Relaxed point defects in Tl3In5S8 (Cc)

Each is one defect in a periodic cell, named by the atoms that it adds and removes. Nearby atoms may have rearranged, and its site needn't be the most stable one. Unless it was free, the lattice is the bulk crystal's, which may come from another functional.

S in place of one In atom (In19S33Tl12, charge +1), loosely relaxed in r2SCAN:
64
Lattice="11.0072 0 -0.0423 0 11.0684 0 -3.0852 0 14.8925" pbc="T T T"
S 10.501 3.71 0.747
S 2.212 0.765 0.84
S 7.667 6.323 0.801
S 4.717 8.99 0.816
Tl 7.04 0.233 1.605
Tl 9.922 8.608 1.573
Tl 4.615 3.125 1.653
Tl 1.938 6.322 1.659
In 0.361 1.798 2.037
In 5.998 7.423 2.241
In 8.85 4.74 2.275
In 3.301 10.27 2.422
S 9.879 0.317 3.224
S 4.539 5.904 3.527
S 7.288 3.364 3.575
S 1.82 8.78 3.702
S 7.463 8.804 3.721
S 10.078 6.266 3.85
S 4.646 0.671 3.887
S 1.74 2.971 3.953
In 8.679 1.793 4.796
In 3.377 7.457 5.096
In 0.56 4.956 5.188
In 6.042 10.223 5.205
S 1.268 1.869 5.631
Tl -0.691 9.335 5.653
Tl 4.62 3.436 5.838
In 7.229 6.533 5.808
S -0.465 2.851 6.348
S 7.629 0.477 6.561
S 4.964 8.535 6.639
S 2.228 5.87 6.652
S 8.887 7.491 8.172
S 3.552 1.851 8.347
S 6.242 4.691 8.3
S 0.734 10.311 8.289
Tl 8.488 2.327 9.184
Tl 3.006 7.986 9.164
Tl 5.748 10.609 9.214
Tl 0.317 5.064 9.305
In -0.915 9.103 9.656
In 1.899 0.783 9.833
In 4.628 3.525 9.759
In 7.383 6.333 9.768
S 3.116 5.09 10.924
S 8.642 10.62 10.928
S 0.387 2.278 11.095
S 5.861 7.772 11.074
S 0.531 7.706 11.16
S 6.132 2.235 11.3
S -2.329 4.857 11.358
S 3.204 10.384 11.375
In 1.888 3.621 12.524
In 7.339 9.153 12.477
In 4.615 0.828 12.692
In -0.904 6.348 12.675
Tl -2.12 2.019 13.035
Tl 3.22 7.502 13.044
In 5.789 4.62 13.177
In 0.18 10.077 13.226
S -2.035 8.058 14.05
S 3.473 2.53 14.079
S 0.678 5.104 14.091
S 6.156 10.597 14.103

S in place of one In atom (In19S33Tl12, charge +3), loosely relaxed in r2SCAN:
64
Lattice="11.0072 0 -0.0423 0 11.0684 0 -3.0852 0 14.8925" pbc="T T T"
S 10.5 3.544 0.726
S 2 0.612 0.926
S 7.737 6.386 0.921
S 5.016 8.871 1.028
Tl 7.155 0.234 1.337
Tl 4.233 2.931 1.364
Tl 10.047 8.605 1.582
Tl 1.654 5.817 1.695
In 8.937 4.696 2.218
In 3.332 10.148 2.313
In 0.615 2.039 2.366
In 6.297 7.468 2.572
S 7.336 2.95 3.204
S 1.959 8.528 3.511
S 4.7 0.663 3.645
S 9.816 0.669 3.613
S 2.102 3.414 3.798
S 10.066 6.007 3.945
S 7.729 8.648 4.34
S 5.297 6.059 4.415
S 8.696 2.14 4.557
In 6.174 10.436 5.015
In 3.372 7.492 5.203
In 0.578 4.636 5.373
Tl 4.767 3.117 5.561
Tl -0.217 8.592 5.738
In 1.465 1.033 5.997
S 7.647 1.192 6.057
In 6.695 7.183 6.356
S 1.856 6.336 6.704
S 4.902 8.962 6.661
S -0.17 2.955 6.943
S 8.672 7.441 8.033
S 3.437 1.867 8.145
S 6.045 5.077 8.051
S 0.62 10.321 8.236
Tl 8.754 2.301 9.081
Tl 0.376 4.884 9.199
Tl 2.962 7.85 9.306
Tl 5.752 10.73 9.282
In 4.498 3.624 9.491
In -1.06 9.133 9.561
In 1.87 0.761 9.774
In 7.294 6.3 9.817
S 3.169 5.08 10.954
S 8.635 10.589 10.979
S 0.351 2.188 11.08
S 6.023 2.392 11.067
S 0.352 7.786 11.102
S 5.799 7.787 11.065
S 8.601 4.797 11.236
S 3.301 10.411 11.217
In 4.625 0.931 12.549
In 1.833 3.589 12.459
In 7.29 9.105 12.491
In -1.005 6.318 12.6
In 5.678 4.704 12.994
In -0.001 10.053 13.047
Tl -2.411 1.969 13.117
Tl 2.964 7.477 13.251
S 3.394 2.464 14.039
S 0.651 5.133 13.987
S 6.234 10.771 13.974
S -2.143 7.967 14.072

S in place of one In atom (In19S33Tl12, charge -1), relaxed in r2SCAN:
64
Lattice="11.0072 0 -0.0423 0 11.0684 0 -3.0852 0 14.8925" pbc="T T T"
S 10.429 3.628 0.653
S 7.765 6.438 0.726
S 4.891 9.178 0.733
S 2.219 0.846 0.856
Tl 4.539 3.212 1.75
Tl 10.078 8.779 1.682
Tl 7.303 0.527 1.759
Tl 1.866 6.107 1.767
In 0.588 2.046 2.248
In 8.892 4.803 2.207
In 6.116 7.586 2.171
In 3.397 10.348 2.363
S 7.312 3.374 3.431
S 10.1 0.581 3.472
S 4.697 6.048 3.459
S 1.972 3.545 3.639
S 1.876 8.879 3.606
S 10.149 6.347 3.696
S 7.586 8.887 3.708
S 4.758 0.723 3.838
In 8.779 2.077 4.959
In 3.41 7.538 4.998
In 0.506 4.851 5.147
In 6.12 10.254 5.185
In 7.428 6.229 5.585
Tl -0.707 9.358 5.626
Tl 4.142 3.432 5.743
S 7.732 0.475 6.542
S -1.166 3.69 6.512
S 2.109 6.111 6.532
S 4.946 8.618 6.59
S 1.865 2.523 7.443
S 8.678 7.546 8.161
S 6.158 4.653 8.275
S 0.728 10.118 8.353
S 3.457 1.647 8.472
Tl 8.498 2.391 9.031
Tl 2.944 7.883 9.029
Tl 0.487 4.668 9.066
Tl 6.054 10.274 9.168
In -0.955 8.924 9.681
In 4.646 3.469 9.788
In 7.327 6.252 9.763
In 1.765 0.526 10.014
S 3.035 4.955 10.859
S 8.62 10.501 10.909
S 0.32 2.151 11.138
S 5.812 7.707 11.099
S 6.065 1.996 11.156
S 0.497 7.65 11.238
S 8.544 4.758 11.348
S 3.135 10.205 11.517
In 1.837 3.517 12.527
In 7.334 9.055 12.497
In -0.967 6.23 12.639
In 4.578 0.726 12.693
Tl 3.141 7.352 13.038
Tl -2.301 1.829 13.105
In 5.788 4.559 13.226
In 0.121 9.953 13.261
S 3.459 2.454 14.047
S 0.634 5.019 14.063
S -2.101 7.916 14.063
S 6.232 10.611 14.067

S in place of one In atom (In19S33Tl12, charge -3), loosely relaxed in r2SCAN:
64
Lattice="11.0072 0 -0.0423 0 11.0684 0 -3.0852 0 14.8925" pbc="T T T"
S 10.389 3.386 0.826
S 7.679 6.354 0.775
S 2.218 0.816 0.937
S 4.752 9.184 0.929
Tl 7.231 0.37 1.502
Tl 1.454 5.921 1.505
Tl 10.013 8.742 1.724
Tl 4.601 3.318 1.814
In 8.858 4.693 2.222
In 6.051 7.563 2.23
In 0.751 1.845 2.704
In 3.208 10.465 2.768
S 9.705 0.544 3.275
S 1.933 8.378 3.361
S 2.018 3.874 3.5
S 5.227 0.656 3.609
S 7.282 3.504 3.682
S 4.901 5.941 3.681
S 10.047 6.256 3.755
S 7.638 8.721 3.768
S 1.936 0.596 4.686
In 8.721 1.998 5.024
In 3.405 7.354 5.055
In 0.498 4.853 5.197
In 6.253 10.16 5.203
Tl -0.019 9.65 5.398
In 7.415 6.114 5.483
Tl 3.931 2.589 5.56
S -0.703 3.196 6.541
S 4.769 8.763 6.576
S 7.56 0.566 6.687
S 1.97 6.156 6.691
S 8.908 7.407 8.236
S 6.165 4.688 8.295
S 0.727 10.298 8.408
S 3.349 1.857 8.482
Tl 8.502 2.465 9.066
Tl 2.959 8.024 9.08
Tl 5.682 10.688 9.143
Tl 0.209 5.144 9.171
In -0.956 9.062 9.678
In 4.56 3.556 9.755
In 7.329 6.292 9.761
In 1.773 0.755 10.014
S 8.559 10.633 10.806
S 3.082 5.122 10.953
S 5.797 7.744 11.052
S 0.529 7.677 11.155
S 0.285 2.249 11.274
S 6.075 2.23 11.254
S 8.605 4.853 11.386
S 3.14 10.37 11.513
In 7.314 9.157 12.359
In 1.841 3.669 12.539
In 4.597 0.863 12.696
In -0.933 6.375 12.658
Tl 3.107 7.526 13.125
Tl -2.347 1.818 13.295
In 5.901 4.564 13.309
In 0.149 10.123 13.565
S -2.115 8.09 13.981
S 6.215 10.618 14.01
S 3.461 2.576 14.065
S 0.656 5.171 14.109

S in place of one In atom (In19S33Tl12, charge +2, atomic moments summing to 0.7 μB), loosely relaxed in r2SCAN:
64
Lattice="11.0072 0 -0.0423 0 11.0684 0 -3.0852 0 14.8925" pbc="T T T"
S 10.501 3.615 0.745
S 2.004 0.715 0.917
S 7.705 6.36 0.854
S 4.894 8.942 0.884
Tl 7.111 0.184 1.391
Tl 4.272 3.017 1.453
Tl 10.009 8.571 1.616
Tl 1.711 5.886 1.769
In 8.897 4.727 2.226
In 3.288 10.202 2.29
In 0.605 2.1 2.375
In 6.161 7.482 2.39
S 7.327 2.956 3.217
S 1.877 8.653 3.531
S 9.832 0.697 3.61
S 4.662 0.683 3.656
S 2.079 3.437 3.839
S 10.011 6.013 3.983
S 7.669 8.729 4.011
S 5.031 6.023 4.059
S 8.687 2.133 4.57
In 6.14 10.388 4.97
In 3.348 7.526 5.137
In 0.551 4.653 5.404
Tl 4.791 3.184 5.589
Tl -0.321 8.604 5.796
In 1.476 1.03 6.043
S 7.633 1.142 6.035
In 6.848 6.957 6.058
S 4.981 8.844 6.578
S 1.818 6.401 6.67
S -0.169 2.98 6.992
S 6.061 4.95 8.112
S 8.728 7.578 8.122
S 3.479 1.839 8.193
S 0.678 10.287 8.3
Tl 8.71 2.328 9.086
Tl 0.385 4.92 9.225
Tl 2.999 7.832 9.277
Tl 5.772 10.643 9.285
In 4.567 3.572 9.56
In 7.317 6.335 9.745
In -0.991 9.104 9.657
In 1.899 0.757 9.81
S 3.195 5.037 10.997
S 8.663 10.591 11.033
S 0.365 2.211 11.072
S 6.05 2.31 11.146
S 5.819 7.764 11.09
S 8.619 4.831 11.218
S 0.457 7.804 11.225
S 3.311 10.389 11.258
In 1.845 3.565 12.501
In 7.308 9.097 12.512
In 4.632 0.883 12.619
In -0.972 6.307 12.619
In 5.738 4.707 12.983
Tl -2.38 1.98 13.113
In 0.021 10.062 13.121
Tl 3.027 7.479 13.162
S 0.645 5.094 14.028
S 6.221 10.704 14.044
S 3.38 2.421 14.086
S -2.121 7.949 14.087
